Relaxed crystal structures

Na2FeSiS4 (I-4), relaxed in r2SCAN:
{"group": "I-4", "cell": {"a": 6.233, "c": 9.178}, "sites": [["Fe", "2a", 0, 0, 0], ["Na", "2b", 0, 0, 0.5], ["Si", "2c", 0, 0.5, 0.25], ["Na", "2d", 0, 0.5, 0.75], ["S", "8g", 0.1768, 0.269, 0.1265]]}

Na2FeGeS4 (I-4), relaxed in r2SCAN:
{"group": "I-4", "cell": {"a": 6.299, "c": 9.269}, "sites": [["Fe", "2a", 0, 0, 0], ["Na", "2b", 0, 0, 0.5], ["Ge", "2c", 0, 0.5, 0.25], ["Na", "2d", 0, 0.5, 0.75], ["S", "8g", 0.1827, 0.2611, 0.1222]]}

Na2FeSnS4 (I-4), relaxed in r2SCAN:
{"group": "I-4", "cell": {"a": 6.35, "c": 9.883}, "sites": [["Fe", "2a", 0, 0, 0], ["Na", "2b", 0, 0, 0.5], ["Sn", "2c", 0, 0.5, 0.25], ["Na", "2d", 0, 0.5, 0.75], ["S", "8g", 0.1963, 0.2455, 0.1183]]}

Na2FeSiSe4 (I-4), relaxed in r2SCAN:
{"group": "I-4", "cell": {"a": 6.577, "c": 9.58}, "sites": [["Fe", "2a", 0, 0, 0], ["Na", "2b", 0, 0, 0.5], ["Si", "2c", 0, 0.5, 0.25], ["Na", "2d", 0, 0.5, 0.75], ["Se", "8g", 0.182, 0.2676, 0.1238]]}

Na2FeHfS4 (I-4), relaxed in r2SCAN:
{"group": "I-4", "cell": {"a": 6.217, "c": 10.495}, "sites": [["Fe", "2a", 0, 0, 0], ["Na", "2b", 0, 0, 0.5], ["Hf", "2c", 0, 0.5, 0.25], ["Na", "2d", 0, 0.5, 0.75], ["S", "8g", 0.1948, 0.2461, 0.1235]]}

Na2FeGeS4 (I-42m), relaxed in r2SCAN:
{"group": "I-42m", "cell": {"a": 7.225, "c": 6.21}, "sites": [["Fe", "2a", 0, 0, 0], ["Ge", "2b", 0, 0, 0.5], ["Na", "4c", 0, 0.5, 0], ["S", "8i", 0.1661, 0.1661, 0.2643]]}

Na2FeSiS4 (I222), relaxed in r2SCAN:
{"group": "I222", "cell": {"a": 6.867, "b": 10.594, "c": 5.907}, "sites": [["Fe", "2a", 0, 0, 0], ["Si", "2c", 0, 0, 0.5], ["Na", "4g", 0, 0.3042, 0], ["S", "8k", 0.1749, 0.1101, 0.2754]]}

NaMoS2 (C2/c), relaxed in r2SCAN:
{"group": "C2/c", "cell": {"a": 13.49, "b": 3.597, "c": 6.233, "beta": 99.32}, "sites": [["Na", "4c", 0.25, 0.25, 0], ["Mo", "4e", 0, 0.2109, 0.25], ["S", "8f", 0.1064, 0.2769, 0.6181]]}
